Relaxed structures from a DFT study of Ti substituting for Al at the Σ5 (310)[001] symmetric tilt grain boundary in θ-CuAl2

They can include metastable forms and reference structures, such as a clean host or a free molecule. Learned potentials proposed many of the starting structures, and made any amorphous part.

A slab (Al111Cu56Ti), relaxed in r2SCAN with the first 28 atoms held:
168
Lattice="9.5995 0 0 -2.3999 9.4891 0 0 0 38.23" pbc="T T F"
Cu -1.171 4.779 16.171
Cu 1.175 4.779 16.171
Cu 3.628 4.779 16.171
Cu 5.974 4.779 16.171
Al 2.402 2.585 16.505
Al 7.201 2.585 16.505
Al 0.002 8.845 16.641
Al 4.801 8.845 16.641
Al 0.002 6.408 18.136
Al 4.801 6.408 18.136
Cu 1.198 1.093 18.152
Cu 3.605 1.093 18.152
Cu 5.998 1.093 18.152
Cu 8.405 1.093 18.152
Al 0.002 3.423 18.158
Al 4.801 3.423 18.158
Al 2.402 5.254 18.166
Al 7.201 5.254 18.166
Al 2.402 8.339 18.163
Al 7.201 8.339 18.163
Al 0.002 8.835 19.67
Al 4.801 8.835 19.67
Al 2.402 2.576 19.808
Al 7.201 2.576 19.808
Cu -1.171 4.767 20.154
Cu 1.176 4.767 20.154
Cu 3.628 4.767 20.154
Cu 5.975 4.767 20.154
Al 7.207 0.087 6.502
Al 2.406 0.254 6.546
Al 4.878 6.904 6.507
Al -0.035 6.958 6.528
Cu -1.176 4.739 6.739
Cu 5.999 4.716 6.743
Cu 1.198 4.789 6.718
Cu 3.618 4.775 6.724
Al 2.378 8.699 7.118
Al 7.234 8.702 7.116
Al 0.079 2.634 7.219
Al 4.736 2.633 7.241
Al 7.209 3.13 8.225
Al 2.407 6.311 8.29
Al 7.214 6.276 8.285
Ti 2.399 3.339 8.541
Cu 1.202 0.924 8.649
Cu 3.602 0.921 8.644
Cu 6.009 0.915 8.584
Cu 8.404 0.922 8.582
Al 4.8 8.177 8.936
Al 0.034 5.03 8.99
Al 4.783 5.021 8.991
Al 0.013 8.19 8.954
Al 0.002 2.584 10.133
Al 4.797 2.568 10.148
Al 2.414 8.893 10.257
Al 7.196 8.869 10.256
Cu -1.192 6.636 10.537
Cu 6.008 6.64 10.528
Cu 1.2 6.691 10.571
Cu 3.616 6.696 10.563
Al 7.208 4.386 10.69
Al 7.206 1.21 10.83
Al 2.4 1.246 10.868
Al 2.406 4.515 10.936
Al -0.008 8.333 12.096
Al 4.82 8.325 12.103
Al -0.02 5.124 12.19
Al 4.829 5.134 12.189
Cu 1.193 2.867 12.435
Cu 3.608 2.873 12.44
Cu 6.002 2.873 12.365
Cu 8.405 2.868 12.367
Al 0.007 0.618 12.665
Al 4.798 0.631 12.678
Al 2.411 6.963 12.782
Al 7.209 6.964 12.768
Al 7.199 4.518 13.936
Al 7.201 1.351 14.045
Al 2.397 4.531 13.952
Al 2.401 1.339 14.069
Cu -1.194 8.601 14.358
Cu 1.202 8.6 14.355
Cu 3.608 8.603 14.361
Cu 6 8.602 14.361
Al 4.82 3.144 14.638
Al -0.016 3.15 14.637
Al 0.003 6.344 14.554
Al 4.803 6.347 14.554
Al 0 0.764 15.907
Al 4.801 0.762 15.911
Al 2.403 6.988 15.894
Al 7.2 6.985 15.889
Al 0.001 0.748 20.407
Al 4.801 0.747 20.406
Al 2.401 6.971 20.434
Al 7.201 6.972 20.432
Al 0.003 3.139 21.675
Al 4.804 3.137 21.674
Al 0.001 6.321 21.791
Al 4.801 6.319 21.793
Cu -1.194 8.581 21.954
Cu 1.199 8.58 21.956
Cu 3.607 8.58 21.952
Cu 5.999 8.581 21.957
Al 2.403 1.326 22.245
Al 7.204 1.328 22.242
Al 2.401 4.53 22.38
Al 7.2 4.53 22.38
Al 0.005 0.618 23.63
Al 4.806 0.617 23.629
Al 2.408 6.956 23.564
Al 7.208 6.954 23.564
Cu 1.206 2.861 23.892
Cu 3.603 2.863 23.892
Cu 6.006 2.86 23.892
Cu 8.402 2.863 23.891
Al 0.005 5.108 24.183
Al 4.805 5.106 24.185
Al 0.004 8.298 24.216
Al 4.803 8.299 24.216
Al 2.409 1.22 25.431
Al 7.209 1.219 25.432
Al 2.407 4.425 25.535
Al 7.207 4.426 25.534
Cu -1.189 6.676 25.811
Cu 1.208 6.675 25.808
Cu 3.61 6.675 25.811
Cu 6.008 6.675 25.808
Al 2.41 8.914 26.049
Al 7.209 8.914 26.049
Al 0.007 2.603 26.121
Al 4.807 2.603 26.122
Al 0.011 5.013 27.336
Al 4.81 5.013 27.336
Al 0.013 8.23 27.45
Al 4.813 8.23 27.449
Cu 1.215 0.978 27.67
Cu 3.607 0.978 27.668
Cu 6.015 0.978 27.67
Cu 8.407 0.978 27.669
Al 2.407 3.211 27.943
Al 7.207 3.212 27.942
Al 2.407 6.377 28.046
Al 7.207 6.377 28.045
Al 0.008 2.527 29.244
Al 4.807 2.527 29.244
Al 2.413 8.837 29.189
Al 7.213 8.836 29.188
Cu -1.187 4.748 29.587
Cu 1.203 4.748 29.585
Cu 3.613 4.748 29.586
Cu 6.003 4.748 29.585
Al 2.411 0.631 29.93
Al 7.21 0.631 29.93
Al 0.007 6.982 29.863
Al 4.806 6.982 29.863
Al 2.407 6.386 31.029
Al 7.206 6.387 31.027
Al 2.412 3.051 31.086
Al 7.211 3.051 31.087
Cu -1.202 8.52 31.418
Cu 1.219 8.519 31.418
Cu 3.598 8.52 31.418
Cu 6.019 8.519 31.417
Al 0.007 1.198 31.628
Al 4.806 1.199 31.628
Al 0.013 3.914 31.702
Al 4.813 3.917 31.702

A slab (Al111Cu56Ti), relaxed in r2SCAN with the first 28 atoms held:
168
Lattice="9.5995 0 0 -2.3999 9.4891 0 0 0 38.23" pbc="T T F"
Cu -1.171 4.779 16.171
Cu 1.175 4.779 16.171
Cu 3.628 4.779 16.171
Cu 5.974 4.779 16.171
Al 2.402 2.585 16.505
Al 7.201 2.585 16.505
Al 0.002 8.845 16.641
Al 4.801 8.845 16.641
Al 0.002 6.408 18.136
Al 4.801 6.408 18.136
Cu 1.198 1.093 18.152
Cu 3.605 1.093 18.152
Cu 5.998 1.093 18.152
Cu 8.405 1.093 18.152
Al 0.002 3.423 18.158
Al 4.801 3.423 18.158
Al 2.402 5.254 18.166
Al 7.201 5.254 18.166
Al 2.402 8.339 18.163
Al 7.201 8.339 18.163
Al 0.002 8.835 19.67
Al 4.801 8.835 19.67
Al 2.402 2.576 19.808
Al 7.201 2.576 19.808
Cu -1.171 4.767 20.154
Cu 1.176 4.767 20.154
Cu 3.628 4.767 20.154
Cu 5.975 4.767 20.154
Al 2.453 0.213 6.506
Al 7.169 0.211 6.48
Al 0.033 6.925 6.577
Al 4.756 6.874 6.633
Cu 3.618 4.624 6.652
Cu 6.005 4.649 6.674
Cu -1.192 4.75 6.8
Cu 1.191 4.724 6.759
Al 4.833 2.37 6.967
Al 7.216 8.831 7.067
Al -0.015 2.607 7.174
Al 2.4 8.69 7.157
Al 2.463 3.194 8.309
Al 7.153 3.177 8.347
Al 2.435 6.263 8.293
Al 7.197 6.391 8.251
Cu 1.221 1.002 8.634
Cu 8.396 0.959 8.64
Cu 3.607 0.935 8.66
Cu 6.02 0.885 8.669
Ti 4.84 4.952 8.953
Al 0.005 5.109 8.998
Al -0.001 8.233 8.96
Al 4.823 8.153 8.955
Al 4.814 2.529 10.19
Al 0.002 2.62 10.154
Al 2.414 8.906 10.313
Al 7.212 8.934 10.281
Cu -1.189 6.71 10.548
Cu 1.218 6.697 10.55
Cu 3.611 6.686 10.58
Cu 6.027 6.699 10.571
Al 2.438 4.443 10.709
Al 7.196 4.453 10.717
Al 2.406 1.208 10.894
Al 7.211 1.193 10.908
Al 0.009 5.133 12.12
Al 4.814 5.097 12.11
Al 0.014 8.319 12.127
Al 4.813 8.312 12.138
Cu 1.212 2.901 12.373
Cu 3.6 2.864 12.426
Cu 6.01 2.865 12.426
Cu 8.399 2.903 12.379
Al 0.007 0.648 12.692
Al 4.803 0.636 12.71
Al 2.408 6.986 12.785
Al 7.218 6.985 12.783
Al 2.406 4.537 13.938
Al 7.195 4.536 13.939
Al 2.391 1.345 14.07
Al 7.217 1.349 14.072
Cu -1.193 8.598 14.371
Cu 1.203 8.594 14.378
Cu 3.61 8.602 14.389
Cu 6.003 8.601 14.381
Al 0.004 6.33 14.526
Al 4.803 6.33 14.517
Al 0.002 3.164 14.608
Al 4.803 3.157 14.633
Al 0.004 0.781 15.904
Al 4.797 0.767 15.915
Al 2.404 6.979 15.896
Al 7.201 6.984 15.894
Al 0.001 0.748 20.406
Al 4.8 0.745 20.407
Al 2.4 6.972 20.433
Al 7.201 6.971 20.433
Al 0.004 3.138 21.676
Al 4.806 3.137 21.674
Al 0.001 6.319 21.793
Al 4.802 6.319 21.792
Cu -1.194 8.579 21.954
Cu 1.199 8.578 21.96
Cu 3.607 8.579 21.955
Cu 5.999 8.58 21.956
Al 2.403 1.324 22.244
Al 7.204 1.325 22.246
Al 2.401 4.53 22.381
Al 7.201 4.53 22.381
Al 0.006 0.616 23.631
Al 4.805 0.615 23.631
Al 2.408 6.954 23.566
Al 7.207 6.955 23.565
Cu 1.207 2.859 23.893
Cu 3.604 2.862 23.89
Cu 6.006 2.859 23.893
Cu 8.404 2.862 23.892
Al 0.005 5.106 24.185
Al 4.805 5.107 24.183
Al 0.004 8.297 24.219
Al 4.804 8.298 24.217
Al 2.41 1.218 25.433
Al 7.21 1.218 25.433
Al 2.407 4.424 25.534
Al 7.207 4.424 25.535
Cu -1.19 6.674 25.814
Cu 1.208 6.674 25.81
Cu 3.611 6.674 25.813
Cu 6.008 6.675 25.809
Al 0.008 2.602 26.123
Al 4.808 2.602 26.123
Al 2.41 8.913 26.051
Al 7.21 8.914 26.05
Al 0.011 5.013 27.339
Al 4.811 5.013 27.339
Al 0.014 8.229 27.451
Al 4.813 8.228 27.452
Cu 1.216 0.977 27.672
Cu 3.608 0.977 27.67
Cu 6.016 0.977 27.672
Cu 8.408 0.977 27.671
Al 2.409 3.211 27.943
Al 7.208 3.211 27.943
Al 2.408 6.377 28.047
Al 7.207 6.377 28.048
Al 0.009 2.526 29.246
Al 4.808 2.526 29.245
Al 2.416 8.836 29.191
Al 7.216 8.836 29.192
Cu -1.186 4.747 29.588
Cu 1.205 4.748 29.587
Cu 3.614 4.748 29.588
Cu 6.005 4.747 29.588
Al 2.413 0.631 29.932
Al 7.213 0.629 29.933
Al 0.009 6.982 29.865
Al 4.809 6.981 29.866
Al 2.409 6.385 31.031
Al 7.21 6.385 31.033
Al 2.413 3.052 31.089
Al 7.214 3.05 31.09
Cu -1.198 8.519 31.421
Cu 1.222 8.52 31.419
Cu 3.601 8.518 31.421
Cu 6.022 8.518 31.421
Al 0.012 1.197 31.631
Al 4.816 1.197 31.63
Al 0.014 3.916 31.704
Al 4.814 3.915 31.704

A slab (Al111Cu56Ti), relaxed in r2SCAN with the first 28 atoms held:
168
Lattice="9.5995 0 0 -2.3999 9.4891 0 0 0 38.23" pbc="T T F"
Cu -1.171 4.779 16.171
Cu 1.175 4.779 16.171
Cu 3.628 4.779 16.171
Cu 5.974 4.779 16.171
Al 2.402 2.585 16.505
Al 7.201 2.585 16.505
Al 0.002 8.845 16.641
Al 4.801 8.845 16.641
Al 0.002 6.408 18.136
Al 4.801 6.408 18.136
Cu 1.198 1.093 18.152
Cu 3.605 1.093 18.152
Cu 5.998 1.093 18.152
Cu 8.405 1.093 18.152
Al 0.002 3.423 18.158
Al 4.801 3.423 18.158
Al 2.402 5.254 18.166
Al 7.201 5.254 18.166
Al 2.402 8.339 18.163
Al 7.201 8.339 18.163
Al 0.002 8.835 19.67
Al 4.801 8.835 19.67
Al 2.402 2.576 19.808
Al 7.201 2.576 19.808
Cu -1.171 4.767 20.154
Cu 1.176 4.767 20.154
Cu 3.628 4.767 20.154
Cu 5.975 4.767 20.154
Al 2.269 1.354 6.374
Al 4.651 9.411 6.512
Al 4.988 6.808 6.591
Al -0.02 7.014 6.586
Al 1.958 9.257 6.57
Cu 6.018 4.649 6.848
Cu -1.167 4.749 6.83
Cu 3.609 4.795 6.778
Cu 1.233 4.873 6.752
Al 4.761 2.544 7.005
Al 7.354 8.835 7.004
Al 0.025 2.63 7.094
Ti 2.445 7.02 8.05
Al 7.19 3.104 8.305
Al 7.227 6.35 8.286
Al 2.41 3.334 8.391
Cu 5.939 0.86 8.546
Cu 8.382 0.92 8.529
Cu 1.189 1.002 8.678
Cu 3.561 1.008 8.678
Al 0.159 5.206 8.949
Al 4.687 5.154 8.993
Al 4.864 8.178 8.977
Al 0.007 8.26 8.951
Al 4.795 2.635 10.13
Al -0.023 2.677 10.102
Al 2.403 8.943 10.317
Al 7.205 8.911 10.251
Cu -1.192 6.689 10.55
Cu 1.226 6.733 10.573
Cu 3.61 6.734 10.584
Cu 6.032 6.665 10.575
Al 7.218 4.421 10.695
Al 7.195 1.248 10.801
Al 2.413 4.513 10.774
Al 2.406 1.237 10.899
Al 0 5.14 12.139
Al 0.009 8.318 12.128
Al 4.819 8.336 12.118
Al 4.813 5.133 12.15
Cu 1.2 2.897 12.379
Cu 3.599 2.904 12.401
Cu 6.006 2.882 12.371
Cu 8.405 2.879 12.37
Al 0.004 0.632 12.653
Al 4.798 0.659 12.71
Al 2.413 6.987 12.802
Al 7.216 6.968 12.795
Al 2.398 4.546 13.94
Al 7.202 4.523 13.935
Al 2.398 1.359 14.055
Al 7.204 1.369 14.055
Cu -1.192 8.61 14.361
Cu 1.203 8.612 14.385
Cu 3.608 8.619 14.381
Cu 6 8.612 14.359
Al 0.004 6.343 14.546
Al 4.804 6.349 14.548
Al 0.001 3.164 14.611
Al 4.806 3.165 14.612
Al 0.001 0.777 15.906
Al 4.799 0.781 15.914
Al 2.404 6.984 15.893
Al 7.205 6.985 15.887
Al 0.001 0.749 20.406
Al 4.801 0.748 20.409
Al 2.401 6.971 20.435
Al 7.201 6.97 20.434
Al 0.006 3.139 21.677
Al 4.805 3.141 21.679
Al 0.002 6.32 21.794
Al 4.801 6.32 21.792
Cu -1.194 8.58 21.955
Cu 1.198 8.58 21.959
Cu 3.606 8.58 21.956
Cu 5.998 8.581 21.956
Al 2.403 1.326 22.244
Al 7.2 1.327 22.242
Al 2.4 4.529 22.381
Al 7.201 4.53 22.382
Al 0.004 0.616 23.631
Al 4.804 0.618 23.63
Al 2.407 6.954 23.565
Al 7.207 6.955 23.566
Cu 1.206 2.859 23.895
Cu 3.603 2.862 23.893
Cu 6.006 2.861 23.895
Cu 8.403 2.862 23.892
Al 0.005 5.107 24.185
Al 4.804 5.108 24.184
Al 0.003 8.299 24.219
Al 4.802 8.298 24.218
Al 2.408 1.219 25.435
Al 7.207 1.219 25.435
Al 2.406 4.425 25.536
Al 7.206 4.425 25.536
Cu -1.191 6.675 25.814
Cu 1.207 6.674 25.81
Cu 3.608 6.675 25.814
Cu 6.006 6.675 25.81
Al 2.408 8.916 26.05
Al 0.006 2.602 26.124
Al 4.806 2.601 26.123
Al 7.207 8.914 26.052
Al 0.008 5.014 27.34
Al 4.807 5.013 27.34
Al 0.011 8.229 27.452
Al 4.811 8.229 27.453
Cu 1.213 0.977 27.673
Cu 3.605 0.978 27.671
Cu 6.013 0.977 27.673
Cu 8.404 0.978 27.671
Al 2.405 3.211 27.944
Al 7.204 3.211 27.944
Al 2.405 6.378 28.049
Al 7.204 6.377 28.048
Al 0.005 2.526 29.247
Al 4.805 2.526 29.248
Al 2.41 8.837 29.193
Al 7.209 8.837 29.192
Cu -1.19 4.748 29.589
Cu 1.201 4.748 29.589
Cu 3.61 4.748 29.59
Cu 6 4.748 29.588
Al 2.407 0.63 29.933
Al 7.206 0.631 29.933
Al 0.004 6.982 29.866
Al 4.802 6.983 29.867
Al 2.404 6.386 31.034
Al 7.203 6.387 31.03
Al 2.411 3.05 31.09
Al 7.208 3.051 31.089
Cu -1.206 8.52 31.422
Cu 1.214 8.518 31.422
Cu 3.593 8.521 31.423
Cu 6.014 8.519 31.421
Al 0 1.197 31.633
Al 4.797 1.198 31.634
Al 0.011 3.913 31.704
Al 4.811 3.915 31.706
